Relaxed surfaces of BaRu2As2 (I4/mmm)

Miller indices refer to the conventional cell with roughly a = 4.2 Å, c = 12.2 Å. A slab's termination, or an adsorbate's site, needn't be the most stable one. Unless it was free, the lattice is the bulk crystal's, which may come from another functional.

A (001) slab (6 As, 3 Ba and 6 Ru atoms), relaxed in r2SCAN with the first 7 atoms held:
15
Lattice="4.1631 0 0 0 4.1631 0 0 0 32.52" pbc="T T F"
Ba 0 0 12.226
As 2.082 2.082 14.097
Ru 2.082 0 15.324
Ru 0 2.082 15.324
As 0 0 16.552
Ba 2.082 2.082 18.423
As 0 0 20.294
As 0 0 8.002
Ru 2.082 0 9.209
Ru 0 2.082 9.209
As 2.082 2.082 10.413
Ru 2.082 0 21.517
Ru 0 2.082 21.517
As 2.082 2.082 22.784
Ba 0 0 24.254
